Relaxed point defects in Sc3TiHf2C4 (P3m1)

Each is one defect in a periodic cell, named by the atoms that it adds and removes. Nearby atoms may have rearranged, and its site needn't be the most stable one. Unless it was free, the lattice is the bulk crystal's, which may come from another functional.

O in place of one C atom (C23Hf12OSc18Ti6), relaxed in r2SCAN:
60
Lattice="6.5375 0 -8.0694 -3.2688 5.6617 -8.0694 3.2688 5.6617 8.0694" pbc="T T T"
Hf 3.269 5.662 -12.077
C 3.269 3.71 -10.712
C 1.578 6.638 -10.712
C 4.959 6.637 -10.712
Sc 1.713 4.763 -9.386
Sc 4.825 4.763 -9.386
Sc 3.268 7.459 -9.386
C 3.269 5.662 -8.068
Sc 3.268 3.819 -6.663
Sc 1.673 6.584 -6.663
Sc 4.865 6.583 -6.663
Sc 4.92 0.932 -6.643
Sc -1.653 6.596 -6.643
Sc 6.539 9.456 -6.643
Ti 0 3.774 -6.394
Ti 6.538 3.775 -6.394
Ti 3.268 9.436 -6.394
C 3.276 1.88 -5.359
C 6.537 1.94 -5.394
C -1.588 4.692 -5.394
C 1.568 4.68 -5.369
C 4.969 4.679 -5.369
C -0.01 7.547 -5.359
C 3.269 7.626 -5.369
C 6.541 7.558 -5.359
C 4.858 10.353 -5.394
Hf 3.268 0.055 -4.07
Hf 1.686 2.798 -4.073
Hf 4.848 2.797 -4.073
Hf -0.002 5.726 -4.073
Hf 6.54 5.722 -4.073
Hf -1.586 8.465 -4.07
Hf 1.581 8.464 -4.073
Hf 4.96 8.462 -4.073
Hf 8.124 8.465 -4.07
Hf 3.269 5.662 -3.998
C 1.67 0.964 -2.618
C 3.269 3.709 -2.645
C 1.578 6.638 -2.645
C 4.96 6.638 -2.645
C 8.136 6.626 -2.618
C 0 9.395 -2.618
Ti 3.271 1.887 -1.633
Ti -0.002 7.547 -1.633
Ti 6.537 7.551 -1.633
Sc 0 1.806 -1.338
Sc 1.713 4.763 -1.316
Sc 4.825 4.763 -1.316
Sc 8.242 4.759 -1.338
Sc 3.269 7.458 -1.316
Sc 1.564 10.42 -1.338
C 3.269 5.662 0.004
Sc 3.268 3.819 1.406
Sc 1.673 6.584 1.406
Sc 4.865 6.583 1.406
C 1.568 4.68 2.698
C 4.969 4.68 2.698
C 3.269 7.625 2.698
Hf 3.269 5.662 4.076
O 3.269 5.662 8.045
